Relaxed structures from a DFT study of interstitial O in Al2O3 (R-3c)

They can include metastable forms and reference structures, such as a clean host or a free molecule. Learned potentials proposed many of the starting structures, and made any amorphous part.

A periodic cell (Al76O115), relaxed in r2SCAN:
191
Lattice="4.7594 10.9914 -4.332 7.1392 -9.6175 -4.332 -11.8986 -1.3739 -4.332" pbc="T T T"
O -0.73 -1.487 -11.921
O 1.651 0.112 -11.919
O -0.921 1.375 -11.912
Al -0.001 -0.006 -11.079
Al -0.003 -2.752 -10.594
Al -2.382 1.374 -10.589
Al 2.382 1.367 -10.591
O 0.921 -4.123 -9.75
O 3.109 -2.865 -9.756
O 0.723 -1.272 -9.768
O 5.491 -1.263 -9.75
O -1.46 -0.005 -9.755
O 3.312 -0.01 -9.764
O 0.73 1.26 -9.752
O 5.492 1.26 -9.751
O -1.659 2.872 -9.76
O -1.647 -5.377 -9.736
O -3.837 -4.118 -9.74
O -1.65 -2.857 -9.744
O -4.032 -1.262 -9.745
O -4.031 1.263 -9.745
O 3.103 2.849 -9.734
O -3.842 4.126 -9.748
O 0.917 4.114 -9.737
O -1.656 5.391 -9.747
Al -4.762 -5.491 -8.899
Al 0.004 -5.494 -8.901
Al -2.38 -1.373 -8.905
Al 2.379 -1.391 -8.931
Al 7.142 -1.363 -8.903
Al -4.759 2.749 -8.904
Al -0.017 2.739 -8.919
Al 4.763 2.74 -8.906
Al -2.384 6.876 -8.91
Al -4.76 -8.236 -8.414
Al -2.38 -4.123 -8.417
Al 2.381 -4.133 -8.423
Al -4.761 0.001 -8.42
Al -0.004 0.002 -8.434
Al 4.767 -0.019 -8.435
Al 9.518 0.003 -8.42
Al -2.388 4.131 -8.428
Al 2.373 4.114 -8.411
Al -4.761 8.246 -8.43
O 1.697 -0.169 -7.678
O -0.921 -9.617 -7.581
O -3.109 -8.355 -7.574
O -5.491 -6.755 -7.572
O -0.73 -6.763 -7.572
O -3.303 -5.494 -7.571
O 1.459 -5.505 -7.582
O -5.493 -4.232 -7.582
O -0.73 -4.241 -7.579
O 4.036 -4.239 -7.581
O 1.654 -2.662 -7.583
O -3.108 -2.637 -7.58
O 6.416 -2.634 -7.578
O -5.683 -1.375 -7.583
O -0.913 -1.37 -7.573
O 3.852 -1.39 -7.584
O 8.598 -1.366 -7.575
O -3.11 -0.115 -7.58
O 6.411 -0.112 -7.581
O -5.486 1.487 -7.579
O -0.779 1.52 -7.643
O 4.047 1.473 -7.596
O 8.788 1.487 -7.578
O 6.216 2.745 -7.578
O -3.308 2.756 -7.585
O -5.487 4.014 -7.581
O -0.73 4.047 -7.585
O 4.026 3.999 -7.574
O 8.787 4.009 -7.581
O -7.868 5.611 -7.579
O -3.111 5.613 -7.585
O 1.649 5.612 -7.585
O -5.681 6.87 -7.59
O -0.927 6.885 -7.586
O -3.111 8.136 -7.589
O 1.447 2.736 -7.548
Al 2.418 1.319 -6.809
Al -7.144 -6.87 -6.742
Al -2.383 -6.872 -6.732
Al 2.383 -6.873 -6.739
Al 0.003 -2.768 -6.739
Al 4.767 -2.755 -6.741
Al -4.763 -2.749 -6.742
Al 9.52 -2.738 -6.736
Al -7.128 1.391 -6.726
Al -2.384 1.377 -6.747
Al 7.139 1.373 -6.738
Al -4.761 5.498 -6.743
Al 0.003 5.546 -6.738
Al 4.762 5.485 -6.734
Al -2.379 9.618 -6.745
Al 2.38 -9.618 -6.258
Al -4.764 -5.498 -6.252
Al -0.003 -5.515 -6.253
Al 4.762 -5.5 -6.256
Al -7.136 -1.37 -6.255
Al -2.385 -1.383 -6.256
Al 2.384 -1.399 -6.263
Al 7.141 -1.374 -6.254
Al -4.755 2.752 -6.255
Al -0.041 2.865 -6.28
Al -2.384 6.874 -6.261
Al 2.384 6.872 -6.255
Al 7.137 6.871 -6.257
Al 4.759 2.747 -6.248
Al -9.517 2.765 -6.228
O 0.809 0.822 -5.892
O 3.111 -8.135 -5.415
O 0.923 -6.882 -5.413
O 5.682 -6.865 -5.406
O -1.656 -5.619 -5.41
O 3.111 -5.614 -5.416
O 7.864 -5.598 -5.392
O 0.727 -4.055 -5.407
O -8.792 -4.005 -5.421
O -4.038 -4.013 -5.415
O 5.491 -4.013 -5.417
O -1.466 -2.767 -5.418
O 3.306 -2.759 -5.415
O -6.221 -2.745 -5.42
O 0.734 -1.584 -5.403
O -8.795 -1.477 -5.426
O -4.036 -1.489 -5.417
O 5.49 -1.488 -5.414
O -6.407 0.113 -5.411
O -1.677 0.096 -5.394
O 3.109 0.117 -5.42
O -8.584 1.384 -5.396
O -3.841 1.375 -5.415
O 5.68 1.373 -5.414
O -6.404 2.641 -5.41
O -1.675 2.648 -5.435
O 3.109 2.626 -5.408
O -4.031 4.236 -5.414
O 5.49 4.232 -5.413
O 0.736 4.327 -5.426
O -1.464 5.51 -5.414
O 3.306 5.499 -5.413
O 0.73 6.796 -5.421
O 5.488 6.759 -5.415
O 3.108 8.353 -5.416
O 0.921 9.622 -5.413
O 0.811 1.923 -4.936
Al 4.759 -8.244 -4.572
Al -2.389 -4.131 -4.576
Al 2.383 -4.135 -4.575
Al -9.515 0.006 -4.57
Al -4.759 0.001 -4.574
Al 4.759 -0.004 -4.58
Al -2.382 4.127 -4.573
Al 2.385 4.142 -4.564
Al 4.759 8.246 -4.577
Al -0.043 -0.121 -4.549
Al 2.379 -6.876 -4.089
Al 0.004 -2.802 -4.092
Al -4.76 -2.741 -4.096
Al 4.756 -2.749 -4.092
Al -7.137 1.374 -4.084
Al -2.383 1.369 -4.084
Al 0.006 5.511 -4.09
Al 4.765 5.502 -4.086
Al 2.419 1.425 -4.019
O 3.838 -4.124 -3.251
O -3.109 -2.86 -3.254
O -5.491 -1.263 -3.252
O 4.025 -1.258 -3.256
O 1.448 0.008 -3.281
O -0.91 4.114 -3.257
O 1.652 -5.393 -3.245
O -0.925 -4.14 -3.245
O 1.652 -2.871 -3.245
O -0.729 -1.302 -3.244
O -3.309 -0.007 -3.246
O -0.778 1.225 -3.187
O -5.487 1.262 -3.247
O 4.048 1.271 -3.232
O -3.107 2.859 -3.249
O 1.699 2.914 -3.15
O 3.853 4.136 -3.243
O 1.655 5.407 -3.244
Al -2.388 -1.381 -2.403
Al 2.373 -1.372 -2.418
Al -0.001 2.743 -2.395
Al -0.014 0.008 -1.91
O 0.92 -1.368 -1.093
O -1.656 -0.122 -1.07
O 0.732 1.487 -1.077

A periodic cell (Al76O115, charge -2), relaxed in r2SCAN:
191
Lattice="4.7594 10.9914 -4.332 7.1392 -9.6175 -4.332 -11.8986 -1.3739 -4.332" pbc="T T T"
O -0.727 -1.497 -11.915
O 1.638 0.118 -11.909
O -0.912 1.376 -11.913
Al -0.02 -0.008 -10.983
Al 0.005 -2.746 -10.594
Al -2.377 1.38 -10.593
Al 2.363 1.363 -10.589
O 0.934 -4.13 -9.753
O 3.137 -2.892 -9.771
O 0.749 -1.305 -9.798
O 5.506 -1.279 -9.756
O -1.499 -0.014 -9.812
O 3.34 -0.027 -9.801
O -1.676 2.911 -9.801
O -3.856 4.136 -9.752
O -1.662 5.409 -9.76
O -1.631 -5.351 -9.718
O -3.83 -4.101 -9.729
O -1.643 -2.848 -9.734
O -4.039 -1.255 -9.737
O -4.045 1.265 -9.744
O 0.743 1.257 -9.685
O 5.493 1.253 -9.746
O 3.107 2.849 -9.747
O 0.916 4.122 -9.748
Al 2.387 -1.425 -9.01
Al -4.753 -5.489 -8.894
Al 0.016 -5.485 -8.891
Al 7.148 -1.381 -8.901
Al -2.343 -1.328 -8.913
Al 4.758 2.733 -8.906
Al -4.767 2.753 -8.911
Al -0.051 2.766 -8.885
Al -2.39 6.873 -8.913
Al -4.778 -8.229 -8.512
Al 2.403 -4.153 -8.422
Al -2.373 -4.098 -8.408
Al -4.767 -0.004 -8.422
Al 4.764 -0.036 -8.433
Al 9.521 0.008 -8.408
Al -2.381 4.125 -8.433
Al 2.364 4.113 -8.42
Al -4.774 8.254 -8.425
Al 0.104 0.134 -8.094
O 1.882 -0.253 -7.768
O -0.979 1.57 -7.801
O -0.924 -9.618 -7.579
O -3.122 -8.359 -7.586
O -0.732 -6.751 -7.566
O -5.487 -6.735 -7.579
O -3.29 -5.469 -7.556
O 1.46 -5.509 -7.578
O 4.06 -4.264 -7.586
O -5.489 -4.217 -7.584
O -0.72 -4.226 -7.572
O 1.673 -2.695 -7.589
O 6.44 -2.65 -7.572
O -3.096 -2.62 -7.571
O -5.692 -1.373 -7.579
O 3.922 -1.441 -7.59
O 8.599 -1.358 -7.567
O -0.891 -1.343 -7.56
O -3.13 -0.117 -7.572
O 6.41 -0.117 -7.577
O -5.499 1.485 -7.58
O 4.036 1.467 -7.594
O 8.762 1.491 -7.59
O 6.204 2.743 -7.581
O -3.349 2.774 -7.586
O 1.456 2.759 -7.576
O -5.488 4.024 -7.586
O -0.74 4.038 -7.599
O 4.019 3.998 -7.575
O 8.764 4.008 -7.571
O -7.863 5.617 -7.574
O -3.106 5.607 -7.592
O 1.654 5.608 -7.583
O -5.669 6.857 -7.602
O -0.918 6.863 -7.581
O -3.11 8.124 -7.596
Al -7.138 -6.87 -6.756
Al 2.37 1.293 -6.829
Al -2.419 1.403 -6.76
Al -4.752 5.494 -6.75
Al -2.389 9.612 -6.751
Al -2.398 -6.876 -6.739
Al 2.385 -6.877 -6.733
Al 0.023 -2.754 -6.734
Al 4.794 -2.787 -6.742
Al -4.757 -2.74 -6.741
Al 9.525 -2.72 -6.728
Al -7.143 1.4 -6.727
Al 7.133 1.378 -6.738
Al 0.005 5.461 -6.74
Al 4.756 5.491 -6.743
O 0.622 0.839 -6.354
Al 2.375 -9.631 -6.254
Al -4.767 -5.497 -6.257
Al -7.143 -1.369 -6.257
Al 2.421 -1.414 -6.316
Al 4.724 2.741 -6.252
Al -4.77 2.753 -6.26
Al -2.352 6.854 -6.271
Al 2.377 6.862 -6.257
Al 7.135 6.875 -6.264
Al -0.006 -5.505 -6.247
Al 4.801 -5.542 -6.248
Al -2.381 -1.367 -6.249
Al 7.142 -1.364 -6.245
Al -9.516 2.796 -6.153
Al 0.074 2.637 -6.092
O 3.103 -8.142 -5.418
O 0.916 -6.879 -5.41
O -1.653 -5.614 -5.407
O 3.109 -5.614 -5.42
O 7.89 -5.558 -5.356
O -8.794 -4.003 -5.428
O -4.035 -4.01 -5.413
O 0.728 -4.034 -5.41
O 5.501 -4.013 -5.424
O -1.459 -2.753 -5.418
O 3.315 -2.765 -5.421
O -6.224 -2.747 -5.42
O -8.794 -1.477 -5.415
O -4.04 -1.492 -5.415
O 0.761 -1.538 -5.424
O 5.488 -1.481 -5.405
O -6.413 0.11 -5.415
O -1.688 0.112 -5.397
O 3.054 0.121 -5.427
O -8.561 1.397 -5.36
O -3.868 1.369 -5.415
O 5.656 1.372 -5.415
O -6.4 2.646 -5.4
O -1.684 2.622 -5.434
O 3.054 2.616 -5.403
O -4.027 4.226 -5.416
O 5.484 4.229 -5.427
O 0.764 4.271 -5.407
O -1.449 5.486 -5.411
O 3.312 5.499 -5.414
O 0.732 6.766 -5.416
O 5.486 6.764 -5.419
O 3.098 8.332 -5.407
O 0.907 9.602 -5.416
O 5.643 -6.855 -5.349
Al 0.072 0.096 -4.741
Al 4.767 -8.249 -4.569
Al -2.378 -4.124 -4.572
Al 2.38 -4.131 -4.581
Al -9.538 0.011 -4.574
Al -4.779 -0.012 -4.572
Al 4.725 0.003 -4.58
Al -2.369 4.1 -4.579
Al 4.75 8.256 -4.572
O 0.622 1.896 -4.478
Al 2.418 4.149 -4.514
Al 2.378 -6.879 -4.09
Al -4.763 -2.758 -4.09
Al -0.002 -2.729 -4.089
Al 4.759 -2.745 -4.097
Al -2.421 1.333 -4.074
Al -7.146 1.375 -4.076
Al 0.028 5.493 -4.093
Al 4.778 5.522 -4.093
Al 2.368 1.445 -4.002
O 1.646 -5.39 -3.253
O -0.921 -4.129 -3.254
O 3.837 -4.121 -3.26
O -3.115 -2.868 -3.251
O 1.652 -2.87 -3.25
O -5.511 -1.278 -3.258
O 4.019 -1.257 -3.258
O 1.454 -0.021 -3.256
O -3.124 2.853 -3.257
O -0.884 4.081 -3.269
O -0.742 -1.3 -3.234
O -3.355 -0.038 -3.249
O -5.501 1.258 -3.241
O 4.033 1.271 -3.237
O 3.915 4.177 -3.24
O 1.671 5.434 -3.235
O 1.878 2.992 -3.061
O -0.982 1.169 -3.031
Al 0.103 2.601 -2.741
Al -2.384 -1.386 -2.402
Al 2.363 -1.372 -2.413
Al -0.053 -0.023 -1.947
O 0.916 -1.374 -1.084
O 0.741 1.49 -1.148
O -1.675 -0.163 -1.031
